Relaxed structures from a DFT study of Ge on Al's site next to interstitial N in AlN (P63mc)

They can include metastable forms and reference structures, such as a clean host or a free molecule. Learned potentials proposed many of the starting structures, and made any amorphous part.

A periodic cell (Al149GeN151, charge +1, net moment 1 μB), relaxed in r2SCAN:
301
Lattice="15.5355 0 0 -7.7677 13.4541 0 0 0 14.9367" pbc="T T T"
Al 3.206 1.82 0.007
Al 6.221 1.796 0
Al 9.257 1.793 0.007
Al -1.572 4.489 0.011
Al 4.685 4.499 -0.001
Al 7.769 4.491 0.003
Al 10.86 4.501 0.006
Al 1.625 4.558 0.007
Al -3.109 7.177 -0.001
Al 3.112 7.181 0
Al 6.22 7.174 0.003
Al 9.323 7.177 0
Al 4.627 9.812 0.007
Al 7.774 9.845 0.006
Al -4.661 9.865 -0.001
Al -1.559 9.863 0
Al 1.541 9.859 -0.001
Al -6.22 12.54 0.011
Al 3.086 12.545 0.009
Al -0.012 12.551 -0.001
N 13.613 0.684 0.106
Al 12.174 1.844 0.144
Al 6.13 12.312 0.144
N 0.042 1.818 1.832
N 3.115 1.797 1.896
N 6.204 1.796 1.899
N 9.285 1.793 1.907
N -1.559 4.474 1.901
N 1.56 4.49 1.896
N 4.663 4.486 1.897
N 7.764 4.487 1.901
N 10.861 4.499 1.903
N -3.11 7.173 1.899
N -0.003 7.17 1.897
N 3.103 7.166 1.899
N 6.214 7.172 1.901
N 9.32 7.175 1.898
N 4.641 9.837 1.907
N 7.773 9.848 1.903
N -4.664 9.866 1.899
N -1.56 9.863 1.899
N 1.545 9.858 1.901
N -6.226 12.558 1.901
N -3.114 12.558 1.897
N -0.012 12.555 1.901
N 3.097 12.552 1.914
N 12.302 1.844 2.009
N 6.194 12.424 2.009
Al 13.92 0.862 2.285
Al 1.584 0.882 2.506
Al 4.666 0.892 2.498
Al 7.746 0.892 2.5
Al 0.002 3.622 2.506
Al 3.117 3.594 2.496
Al 6.215 3.589 2.493
Al 9.312 3.588 2.497
Al 12.4 3.619 2.538
Al -1.558 6.283 2.492
Al 1.552 6.287 2.498
Al 4.662 6.279 2.493
Al 7.767 6.279 2.493
Al 10.868 6.286 2.496
Al -3.11 8.968 2.492
Al -0.008 8.967 2.491
Al 3.091 8.954 2.5
Al 6.209 8.962 2.497
Al 9.324 8.96 2.496
Al 7.781 11.621 2.538
Al -4.659 11.655 2.492
Al -1.561 11.655 2.491
Al 1.537 11.651 2.494
Al 10.808 0.881 2.55
Al 4.613 11.611 2.55
N 13.985 0.899 4.293
N 1.549 0.899 4.384
N 4.656 0.896 4.391
N 7.757 0.894 4.397
N 10.849 0.883 4.429
N -0.001 3.583 4.384
N 3.108 3.589 4.387
N 6.213 3.587 4.39
N 9.319 3.586 4.395
N 12.424 3.605 4.418
N -1.555 6.278 4.387
N 1.55 6.276 4.391
N 4.659 6.278 4.39
N 7.767 6.279 4.392
N 10.872 6.28 4.394
N -3.111 8.968 4.39
N -0.006 8.966 4.389
N 3.099 8.963 4.397
N 6.211 8.968 4.395
N 9.321 8.966 4.394
N 4.635 11.646 4.429
N 7.78 11.649 4.418
N -4.662 11.66 4.387
N -1.56 11.657 4.389
N 1.541 11.653 4.393
Al 12.435 1.784 4.942
Al 6.209 12.569 4.942
Al -0.024 1.781 4.961
Al 3.108 1.797 4.98
Al 6.21 1.795 4.985
Al 9.306 1.796 4.998
Al -1.556 4.491 4.987
Al 1.556 4.484 4.98
Al 4.664 4.487 4.981
Al 7.766 4.486 4.983
Al 10.865 4.49 4.995
Al -3.11 7.175 4.983
Al -0.004 7.176 4.982
Al 3.105 7.172 4.985
Al 6.214 7.174 4.983
Al 9.32 7.175 4.987
Al -4.663 9.864 4.983
Al -1.558 9.864 4.981
Al 1.546 9.862 4.985
Al 4.655 9.853 4.998
Al 7.767 9.856 4.995
Al 3.086 12.546 5.006
Al -6.211 12.553 4.987
Al -3.109 12.554 4.982
Al -0.008 12.553 4.985
N -0.003 1.793 6.87
N 3.111 1.797 6.873
N 6.214 1.796 6.881
N 9.315 1.798 6.891
N 12.434 1.789 6.863
N -1.552 4.489 6.879
N 1.557 4.487 6.873
N 4.664 4.487 6.877
N 7.768 4.487 6.881
N 10.871 4.487 6.888
N -3.108 7.175 6.882
N -0.002 7.176 6.879
N 3.108 7.175 6.881
N 6.216 7.175 6.881
N 9.322 7.176 6.885
N -4.662 9.867 6.882
N -1.556 9.865 6.88
N 1.55 9.865 6.883
N 4.66 9.859 6.891
N 7.767 9.862 6.888
N -6.21 12.557 6.879
N -3.108 12.556 6.879
N -0.004 12.556 6.883
N 3.098 12.552 6.895
N 6.212 12.565 6.863
Al 1.561 0.896 7.45
Al 4.664 0.896 7.464
Al 7.765 0.895 7.472
Al 10.873 0.897 7.457
Al 13.978 0.895 7.462
Al 0.002 3.595 7.45
Al 3.113 3.591 7.46
Al 6.217 3.59 7.468
Al 9.318 3.591 7.476
Al 12.428 3.586 7.453
Al -1.554 6.282 7.47
Al 1.554 6.283 7.464
Al 4.663 6.28 7.468
Al 7.768 6.279 7.472
Al 10.874 6.28 7.475
Al -3.108 8.969 7.47
Al -0.003 8.97 7.47
Al 3.103 8.969 7.472
Al 6.215 8.966 7.476
Al 9.322 8.969 7.475
Al -4.659 11.658 7.47
Al -1.555 11.658 7.47
Al 1.547 11.657 7.477
Al 4.659 11.659 7.457
Al 7.765 11.661 7.453
N 1.576 0.894 9.347
N 0.009 3.61 9.347
N 4.671 0.896 9.362
N 7.769 0.895 9.369
N 10.874 0.897 9.361
N 13.991 0.903 9.382
N 3.117 3.594 9.358
N 6.22 3.59 9.367
N 9.324 3.59 9.374
N 12.43 3.59 9.359
N -1.554 6.281 9.371
N 1.557 6.289 9.362
N 4.665 6.283 9.367
N 7.77 6.28 9.371
N 10.876 6.279 9.375
N -3.108 8.97 9.37
N -0.002 8.97 9.369
N 3.106 8.973 9.369
N 6.217 8.971 9.374
N 9.322 8.971 9.375
N -4.659 11.66 9.371
N -1.554 11.659 9.369
N 1.551 11.659 9.374
N 4.66 11.66 9.361
N 7.77 11.661 9.359
Al 0.038 1.816 9.889
Al 3.127 1.801 9.936
Al 12.414 1.802 9.933
Al -1.555 4.488 9.944
Al 1.569 4.499 9.936
Al 6.213 12.542 9.933
Al -6.212 12.555 9.944
Al 6.221 1.797 9.951
Al 9.32 1.795 9.952
Al 4.671 4.491 9.952
Al 7.772 4.488 9.959
Al 10.877 4.486 9.958
Al -3.107 7.178 9.958
Al 0.001 7.179 9.954
Al 3.113 7.181 9.951
Al 6.219 7.178 9.959
Al 9.322 7.177 9.959
Al -4.659 9.866 9.958
Al -1.554 9.866 9.957
Al 1.551 9.866 9.959
Al 4.66 9.866 9.952
Al 7.769 9.869 9.958
Al -3.104 12.557 9.954
Al -0.002 12.556 9.959
Al 3.105 12.557 9.952
N 0.075 1.837 11.773
N 3.139 1.807 11.839
N 6.224 1.8 11.85
N 12.427 1.79 11.845
N 1.58 4.506 11.839
N 3.117 7.182 11.85
N 6.21 12.558 11.845
N 9.322 1.796 11.852
N -1.55 4.478 11.859
N 4.676 4.494 11.853
N 7.776 4.489 11.859
N 10.885 4.479 11.865
N -3.105 7.175 11.859
N 0 7.175 11.856
N 6.221 7.181 11.859
N 9.325 7.178 11.86
N -4.66 9.869 11.859
N -1.556 9.866 11.857
N 1.551 9.865 11.858
N 4.662 9.867 11.852
N 7.768 9.878 11.865
N -6.219 12.564 11.859
N -3.108 12.559 11.856
N -0.003 12.556 11.858
N 3.106 12.557 11.859
Al 14.038 0.93 12.21
Al 1.594 0.909 12.376
Al 4.682 0.898 12.433
Al 7.769 0.895 12.439
Al 10.865 0.893 12.445
Al 0.03 3.618 12.376
Al 3.128 3.601 12.429
Al 6.225 3.591 12.442
Al 9.324 3.586 12.446
Al -1.553 6.281 12.441
Al 1.565 6.297 12.433
Al 4.668 6.287 12.442
Al 7.772 6.281 12.447
Al 10.877 6.279 12.443
Al -3.107 8.97 12.445
Al -0.003 8.971 12.445
Al 3.106 8.972 12.439
Al 6.214 8.973 12.446
Al 9.322 8.972 12.443
Al -4.659 11.66 12.441
Al -1.555 11.658 12.445
Al 1.549 11.658 12.448
Al 4.652 11.654 12.445
Al 12.431 3.575 12.453
Al 7.758 11.67 12.453
N 14.402 1.14 14.044
N 1.665 0.915 14.319
N 4.688 0.891 14.335
N 7.742 0.887 14.339
N 10.781 0.887 14.342
N 3.127 3.6 14.341
N 6.221 3.589 14.345
N 0.07 3.676 14.319
N -1.554 6.266 14.345
N 1.561 6.306 14.335
N 4.665 6.285 14.345
N 7.771 6.281 14.347
N 10.876 6.28 14.344
N -3.111 8.968 14.346
N -0.011 8.965 14.345
N 3.085 8.953 14.339
N 9.323 8.971 14.344
N 4.605 11.584 14.342
N -4.672 11.666 14.345
N -1.563 11.653 14.345
N 1.537 11.651 14.35
N 9.318 3.587 14.352
N 12.423 3.56 14.366
N 6.211 8.968 14.352
N 7.741 11.67 14.366
Ge 0.26 1.944 14.923
Al -0.003 7.179 14.934
Al -3.106 12.554 14.934

A periodic cell (Al149GeN151), relaxed in r2SCAN:
301
Lattice="15.5355 0 0 -7.7677 13.4541 0 0 0 14.9367" pbc="T T T"
Al -0.003 1.793 0
Al 9.319 1.793 0.003
Al 12.425 1.793 0.003
Al -1.557 4.483 0
Al 10.873 4.482 0.004
Al -3.106 7.177 0
Al -4.655 9.87 0.004
Al -1.551 9.867 0
Al -6.213 12.558 0
Al -3.105 12.56 0
Al 0 12.558 0.001
Al 3.105 12.556 0.003
Al 6.211 12.558 0.004
N 4.644 4.434 1.816
N 3.054 7.188 1.816
N -0.006 1.789 1.899
N 3.099 1.781 1.887
N 6.213 1.794 1.897
N 9.318 1.797 1.904
N 12.424 1.792 1.902
N -1.561 4.483 1.899
N 1.549 4.482 1.892
N 7.759 4.492 1.902
N 10.868 4.484 1.904
N -3.111 7.179 1.897
N -0.016 7.176 1.887
N 6.193 7.164 1.91
N 9.32 7.18 1.9
N -4.656 9.87 1.904
N -1.552 9.869 1.899
N 1.553 9.866 1.897
N 4.662 9.856 1.902
N 7.771 9.864 1.9
N -6.213 12.553 1.897
N -3.105 12.558 1.899
N 0.002 12.559 1.901
N 3.108 12.554 1.904
N 6.21 12.553 1.904
Al 4.593 6.24 2.322
Al 1.549 0.894 2.487
Al 4.656 0.899 2.486
Al 7.763 0.899 2.489
Al 10.871 0.895 2.491
Al 13.977 0.895 2.491
Al -0.005 3.585 2.488
Al 3.097 3.572 2.492
Al 6.193 3.593 2.474
Al 9.313 3.59 2.491
Al 12.424 3.585 2.491
Al -1.559 6.277 2.487
Al 1.534 6.278 2.492
Al 7.766 6.285 2.463
Al 10.879 6.278 2.482
Al 3.1 8.949 2.474
Al -3.102 8.971 2.489
Al -0.001 8.965 2.486
Al 6.219 8.965 2.463
Al 9.33 8.975 2.488
Al -4.657 11.665 2.489
Al -1.552 11.662 2.489
Al 1.552 11.656 2.489
Al 4.658 11.653 2.491
Al 7.769 11.665 2.482
N 4.191 6.008 4.09
N 1.537 0.88 4.385
N 4.66 0.895 4.388
N 7.764 0.903 4.388
N 10.869 0.894 4.391
N 13.971 0.891 4.391
N 3.056 3.508 4.389
N -0.022 3.575 4.386
N 6.199 3.61 4.379
N 9.305 3.603 4.395
N 12.417 3.582 4.391
N -1.577 6.273 4.385
N 1.458 6.275 4.389
N 7.853 6.316 4.39
N 10.899 6.275 4.383
N 3.118 8.946 4.379
N -3.099 8.972 4.392
N -0.003 8.97 4.388
N 6.289 9.025 4.39
N 9.345 8.983 4.398
N 4.665 11.64 4.395
N -4.655 11.667 4.392
N -1.549 11.663 4.388
N 1.556 11.655 4.388
N 7.776 11.684 4.383
Al -0.008 1.788 4.977
Al 3.086 1.76 4.988
Al 6.208 1.802 4.975
Al 9.316 1.798 4.977
Al 12.423 1.791 4.98
Al 4.606 4.432 4.995
Al -1.563 4.482 4.977
Al 1.537 4.476 4.97
Al 7.748 4.487 4.997
Al 10.874 4.483 4.982
Al -3.096 7.179 4.983
Al -0.04 7.175 4.988
Al 3.034 7.156 4.995
Al 9.415 7.201 4.999
Al 4.652 9.848 4.997
Al -4.634 9.882 4.987
Al -1.546 9.873 4.98
Al 1.557 9.857 4.975
Al 7.836 9.936 4.999
Al -6.206 12.566 4.983
Al -3.098 12.562 4.98
Al 0.003 12.56 4.977
Al 3.107 12.551 4.977
Al 6.212 12.557 4.982
Ge 6.492 7.337 5.145
N 4.984 6.466 5.242
N -0.008 1.786 6.879
N 3.095 1.77 6.888
N 6.22 1.793 6.875
N 9.321 1.797 6.877
N 12.423 1.792 6.88
N 4.628 4.404 6.906
N -1.565 4.483 6.879
N 1.536 4.475 6.878
N 7.764 4.504 6.891
N 10.873 4.488 6.883
N -3.101 7.181 6.882
N -0.027 7.177 6.888
N 3.021 7.189 6.907
N 9.371 7.186 6.89
N -4.647 9.875 6.885
N -1.549 9.872 6.88
N 1.555 9.872 6.875
N 4.675 9.854 6.891
N 7.801 9.905 6.89
N -6.207 12.561 6.882
N -3.1 12.559 6.88
N 0.004 12.56 6.877
N 3.109 12.556 6.877
N 6.215 12.555 6.883
N 6.406 7.287 7.025
Al 4.679 6.29 7.249
Al 1.547 0.895 7.476
Al 4.661 0.9 7.467
Al 7.767 0.897 7.467
Al 10.872 0.896 7.469
Al 13.976 0.897 7.472
Al -0.011 3.582 7.465
Al 3.081 3.565 7.481
Al 6.202 3.584 7.478
Al 9.321 3.586 7.472
Al 12.425 3.584 7.472
Al -1.559 6.275 7.476
Al 1.521 6.268 7.481
Al 10.904 6.277 7.486
Al -3.096 8.973 7.474
Al 0.002 8.969 7.467
Al 3.097 8.961 7.478
Al 9.342 8.982 7.488
Al -4.652 11.669 7.474
Al -1.548 11.664 7.469
Al 1.553 11.66 7.467
Al 4.658 11.661 7.472
Al 7.781 11.687 7.486
Al 7.862 6.271 7.551
Al 6.254 9.056 7.551
N 4.681 6.291 9.279
N 1.548 0.896 9.374
N 4.662 0.898 9.367
N 7.769 0.897 9.367
N 10.873 0.896 9.369
N 13.977 0.895 9.371
N -0.011 3.582 9.365
N 3.094 3.582 9.378
N 6.224 3.587 9.374
N 9.324 3.586 9.371
N 12.424 3.585 9.371
N -1.558 6.275 9.374
N 1.542 6.271 9.378
N 7.8 6.274 9.419
N 10.883 6.279 9.382
N -3.103 8.971 9.374
N 0.001 8.971 9.367
N 3.111 8.979 9.374
N 6.226 9 9.419
N 9.328 8.974 9.385
N -4.658 11.664 9.374
N -1.551 11.662 9.369
N 1.554 11.662 9.367
N 4.66 11.664 9.371
N 7.772 11.668 9.382
Al 4.659 4.507 9.909
Al 3.125 7.163 9.909
Al 6.21 7.174 9.935
Al -0.005 1.793 9.96
Al 3.106 1.792 9.957
Al 6.214 1.794 9.956
Al 9.321 1.792 9.96
Al 12.425 1.793 9.961
Al -1.557 4.482 9.96
Al 1.542 4.479 9.954
Al 7.773 4.476 9.975
Al 10.876 4.483 9.966
Al -3.101 7.178 9.968
Al -0.002 7.176 9.957
Al 9.341 7.183 9.99
Al -4.651 9.872 9.967
Al -1.549 9.869 9.959
Al 1.553 9.867 9.956
Al 4.655 9.876 9.975
Al 7.783 9.88 9.99
Al -6.209 12.562 9.968
Al -3.103 12.561 9.959
Al 0.002 12.559 9.958
Al 3.105 12.558 9.96
Al 6.212 12.56 9.966
N 1.542 4.479 11.847
N 4.659 4.489 11.83
N 3.11 7.173 11.83
N 6.214 7.176 11.848
N -0.004 1.792 11.86
N 3.106 1.786 11.853
N 6.214 1.79 11.853
N 9.321 1.794 11.86
N 12.425 1.793 11.861
N -1.558 4.483 11.86
N 7.772 4.483 11.867
N 10.873 4.484 11.865
N -3.107 7.178 11.865
N -0.008 7.179 11.853
N 9.329 7.181 11.881
N -4.656 9.869 11.865
N -1.553 9.869 11.858
N 1.55 9.869 11.853
N 4.661 9.872 11.867
N 7.776 9.871 11.881
N -6.213 12.557 11.865
N -3.105 12.557 11.858
N 0.001 12.558 11.858
N 3.107 12.558 11.86
N 6.213 12.557 11.865
Al 1.552 0.898 12.447
Al 4.66 0.897 12.444
Al 7.766 0.897 12.448
Al -0.004 3.586 12.448
Al 3.101 3.587 12.417
Al 6.211 3.587 12.426
Al -1.554 6.277 12.447
Al 1.549 6.275 12.417
Al 4.658 6.278 12.427
Al 7.766 6.28 12.443
Al -0.001 8.97 12.444
Al 3.104 8.968 12.426
Al 6.214 8.968 12.443
Al -1.552 11.662 12.448
Al 1.553 11.66 12.448
Al 10.872 0.896 12.451
Al 13.979 0.897 12.451
Al 9.322 3.585 12.455
Al 12.427 3.586 12.451
Al 10.88 6.277 12.458
Al -3.103 8.972 12.451
Al 9.33 8.975 12.462
Al -4.657 11.663 12.451
Al 4.658 11.662 12.455
Al 7.768 11.666 12.458
N 1.548 0.894 14.345
N 4.66 0.897 14.343
N 7.767 0.896 14.348
N -0.007 3.584 14.347
N 3.091 3.578 14.312
N 6.219 3.581 14.323
N -1.56 6.276 14.345
N 1.536 6.27 14.312
N 4.653 6.275 14.336
N -3.106 8.971 14.35
N -0.001 8.969 14.343
N 3.103 8.978 14.323
N -4.659 11.661 14.35
N -1.553 11.661 14.348
N 1.552 11.661 14.348
N 10.872 0.896 14.351
N 13.977 0.895 14.351
N 9.319 3.587 14.354
N 12.424 3.585 14.351
N 7.765 6.281 14.35
N 10.875 6.277 14.355
N 6.214 8.967 14.35
N 9.326 8.973 14.358
N 4.659 11.66 14.354
N 7.766 11.662 14.355
Al 3.102 1.793 14.927
Al 6.212 1.793 14.931
Al 1.55 4.483 14.924
Al 4.649 4.457 14.882
Al 7.761 4.482 14.929
Al -0.004 7.172 14.927
Al 3.077 7.18 14.882
Al 6.207 7.172 14.922
Al 9.323 7.177 14.934
Al 1.552 9.865 14.931
Al 4.655 9.862 14.929
Al 7.77 9.868 14.934

A periodic cell (Al149GeN151, charge -2), relaxed in r2SCAN:
301
Lattice="15.5355 0 0 -7.7677 13.4541 0 0 0 14.9367" pbc="T T T"
Al 6.211 1.795 0.002
Al 9.323 1.798 0.013
Al 12.431 1.795 0.002
Al 4.655 4.482 -0.001
Al 7.759 4.478 0.006
Al 3.106 7.172 0.002
Al 6.204 7.172 0.006
Al 1.575 9.871 0.022
Al 4.664 9.867 0.013
Al 0.014 12.574 0.022
Al 3.112 12.561 0.005
Al 6.216 12.559 0.002
N -3.103 7.168 1.846
N -4.666 9.874 1.846
N -0.001 1.794 1.893
N 3.106 1.797 1.894
N 6.216 1.797 1.903
N 9.325 1.795 1.912
N 12.43 1.791 1.903
N -1.551 4.464 1.878
N 1.555 4.483 1.894
N 4.659 4.484 1.901
N 7.765 4.479 1.904
N 10.874 4.468 1.879
N 0.02 7.172 1.887
N 3.11 7.176 1.903
N 6.207 7.177 1.904
N 9.303 7.166 1.862
N -1.536 9.877 1.851
N 1.572 9.876 1.916
N 4.663 9.869 1.912
N 7.752 9.875 1.879
N -6.231 12.57 1.878
N -3.1 12.577 1.887
N 0.017 12.569 1.916
N 3.114 12.561 1.907
N 6.212 12.56 1.903
Al -1.542 6.268 2.417
Al 10.864 6.274 2.421
Al -3.099 8.975 2.386
Al 9.311 8.963 2.421
Al -4.664 11.677 2.417
Al 1.551 0.898 2.482
Al 4.66 0.903 2.487
Al 7.771 0.905 2.5
Al 10.878 0.9 2.497
Al 13.983 0.898 2.491
Al 0 3.585 2.482
Al 3.106 3.588 2.488
Al 6.215 3.59 2.495
Al 9.327 3.594 2.497
Al 12.424 3.59 2.485
Al 1.559 6.276 2.487
Al 4.662 6.279 2.495
Al 7.766 6.278 2.484
Al 0.003 8.972 2.452
Al 3.115 8.969 2.5
Al 6.222 8.972 2.497
Al -1.55 11.662 2.452
Al 1.563 11.666 2.501
Al 4.665 11.663 2.497
Al 7.767 11.656 2.485
N -1.512 6.254 4.297
N 10.858 6.273 4.306
N -3.099 8.975 4.29
N 9.308 8.958 4.306
N -4.661 11.709 4.297
N 1.552 0.904 4.381
N 4.664 0.907 4.385
N 7.771 0.903 4.399
N 10.878 0.9 4.395
N 13.982 0.898 4.392
N 0.005 3.584 4.381
N 3.108 3.589 4.388
N 6.215 3.59 4.393
N 9.328 3.596 4.397
N 12.423 3.596 4.385
N 1.563 6.277 4.385
N 4.662 6.279 4.393
N 7.762 6.276 4.376
N 0.004 8.972 4.364
N 3.113 8.97 4.399
N 6.224 8.972 4.397
N -1.549 11.663 4.364
N 1.559 11.664 4.397
N 4.664 11.662 4.395
N 7.772 11.653 4.385
Al -3.092 7.14 4.788
Al -4.684 9.898 4.788
Al -0.001 7.174 4.949
Al -1.558 9.864 4.901
Al -3.109 12.558 4.949
Al 0.001 1.795 4.978
Al 3.107 1.794 4.977
Al 6.215 1.798 4.984
Al 9.327 1.806 4.987
Al 12.429 1.806 4.984
Al -1.551 4.488 4.957
Al 1.553 4.485 4.977
Al 4.662 4.486 4.983
Al 7.772 4.492 4.985
Al 10.877 4.523 5.006
Al 3.111 7.174 4.984
Al 6.223 7.176 4.985
Al 9.328 7.18 4.962
Al 7.801 9.85 5.006
Al 1.553 9.866 4.975
Al 4.674 9.866 4.987
Al -6.211 12.558 4.957
Al -0.001 12.558 4.975
Al 3.113 12.561 4.988
Al 6.224 12.552 4.984
N -3.019 7.107 6.621
N -4.676 9.977 6.621
N 9.294 7.16 6.836
N 0.001 1.795 6.877
N 3.107 1.792 6.876
N 6.212 1.792 6.881
N 9.326 1.804 6.882
N 12.428 1.805 6.881
N -1.547 4.482 6.858
N 1.552 4.486 6.876
N 4.657 4.483 6.881
N 7.762 4.481 6.882
N 10.883 4.552 6.901
N 0.011 7.184 6.854
N 3.105 7.175 6.881
N 6.207 7.173 6.882
N -1.588 9.847 6.852
N 7.83 9.841 6.901
N 1.541 9.868 6.876
N 4.672 9.866 6.882
N -0.005 12.546 6.876
N -6.214 12.565 6.858
N -3.095 12.563 6.854
N 3.11 12.559 6.885
N 6.224 12.552 6.881
Ge -3.21 8.911 7.188
Al -1.546 6.28 7.425
Al -4.656 11.667 7.425
Al 1.551 0.89 7.465
Al 4.66 0.891 7.469
Al 7.771 0.901 7.465
Al 10.877 0.906 7.473
Al 13.981 0.897 7.465
Al -0.008 3.59 7.465
Al 3.103 3.586 7.468
Al 6.215 3.587 7.473
Al 9.342 3.623 7.476
Al 12.41 3.62 7.47
Al 1.548 6.282 7.469
Al 4.66 6.28 7.473
Al 7.776 6.284 7.467
Al -0.004 8.96 7.488
Al 3.112 8.971 7.465
Al 6.255 8.97 7.476
Al 7.786 11.629 7.47
Al -1.564 11.662 7.488
Al 1.555 11.661 7.475
Al 4.669 11.659 7.473
Al 10.904 6.474 7.598
Al 9.505 8.897 7.598
N -4.241 8.315 8.483
N -1.616 6.322 9.319
N -4.654 11.585 9.319
N 1.551 0.876 9.363
N 4.651 0.865 9.369
N 7.764 0.897 9.361
N 10.875 0.895 9.373
N 13.98 0.896 9.363
N 9.292 3.549 9.373
N -0.02 3.596 9.363
N 3.091 3.579 9.366
N 6.193 3.57 9.371
N 12.421 3.574 9.372
N 1.52 6.287 9.369
N 4.634 6.27 9.371
N 7.72 6.251 9.371
N 0.031 8.994 9.375
N 3.105 8.967 9.361
N 6.165 8.965 9.373
N -1.517 11.675 9.375
N 1.563 11.666 9.376
N 4.658 11.662 9.373
N 7.751 11.661 9.372
N 10.777 6.147 9.492
N 9.158 8.951 9.492
Al -0.003 1.793 9.949
Al 3.101 1.776 9.949
Al -1.589 4.525 9.942
Al 1.535 4.489 9.949
Al -3.23 7.3 9.921
Al -4.614 9.698 9.921
Al -6.198 12.507 9.942
Al 6.202 1.776 9.956
Al 9.313 1.782 9.96
Al 12.433 1.793 9.957
Al 10.845 4.42 10.002
Al 4.647 4.477 9.955
Al 7.755 4.469 9.957
Al 9.27 7.147 10.005
Al -0.059 7.199 9.958
Al 3.085 7.175 9.956
Al 6.193 7.173 9.957
Al 1.578 9.869 9.969
Al 4.645 9.866 9.96
Al 7.697 9.874 10.002
Al -3.117 12.495 9.958
Al 0.014 12.578 9.969
Al 3.113 12.561 9.966
Al 6.215 12.562 9.957
Al -1.41 9.95 10.158
N -2.909 9.084 10.292
N -0.002 1.793 11.849
N 3.103 1.793 11.85
N -1.55 4.477 11.846
N 1.55 4.483 11.85
N -6.22 12.565 11.846
N 6.209 1.788 11.858
N 9.321 1.789 11.862
N 12.431 1.787 11.858
N 10.855 4.428 11.898
N 4.65 4.479 11.857
N 7.751 4.468 11.862
N -3.135 7.077 11.926
N -0.007 7.184 11.862
N 3.099 7.174 11.858
N 6.191 7.17 11.862
N 9.28 7.152 11.906
N -4.76 9.892 11.926
N 1.606 9.871 11.866
N 4.656 9.87 11.862
N 7.708 9.879 11.898
N -3.104 12.547 11.862
N 0.03 12.601 11.866
N 3.113 12.561 11.866
N 6.209 12.564 11.858
N -1.344 9.988 12.07
Al -3.059 8.998 12.188
Al 1.549 0.893 12.431
Al 4.652 0.888 12.437
Al 13.982 0.897 12.444
Al -0.006 3.587 12.431
Al 3.098 3.583 12.44
Al 6.201 3.58 12.446
Al 12.429 3.584 12.445
Al 10.857 6.25 12.442
Al -1.577 6.275 12.446
Al 1.541 6.276 12.437
Al 4.647 6.272 12.446
Al 9.287 8.969 12.442
Al -4.676 11.642 12.446
Al 7.765 11.664 12.445
Al 7.774 0.915 12.457
Al 10.876 0.9 12.45
Al 9.305 3.574 12.461
Al 7.741 6.264 12.456
Al 0.078 8.97 12.514
Al 3.126 8.966 12.457
Al 6.193 8.963 12.461
Al -1.515 11.728 12.514
Al 1.557 11.663 12.455
Al 4.663 11.66 12.45
N 1.55 0.903 14.335
N 4.657 0.911 14.339
N 13.981 0.897 14.346
N 0.003 3.582 14.335
N 3.104 3.586 14.342
N 6.204 3.584 14.349
N 12.432 3.579 14.344
N 1.563 6.269 14.339
N 4.652 6.273 14.349
N -3.091 8.979 14.284
N 7.761 11.669 14.344
N 7.771 0.909 14.359
N 10.875 0.899 14.354
N 9.306 3.579 14.358
N -1.533 6.265 14.353
N 7.739 6.262 14.353
N 10.853 6.26 14.355
N 0.053 8.952 14.397
N 3.119 8.967 14.359
N 6.198 8.961 14.358
N 9.293 8.96 14.355
N -4.662 11.686 14.353
N -1.543 11.715 14.397
N 1.559 11.664 14.36
N 4.662 11.66 14.354
Al -3.111 7.193 14.847
Al -4.648 9.855 14.847
Al -0.001 1.794 14.928
Al 3.102 1.795 14.927
Al -1.553 4.477 14.921
Al 1.551 4.481 14.927
Al 10.871 4.477 14.92
Al 0.012 7.164 14.934
Al 9.305 7.167 14.906
Al -1.548 9.87 14.851
Al 7.759 9.868 14.92
Al -6.221 12.562 14.921
Al -3.112 12.574 14.934
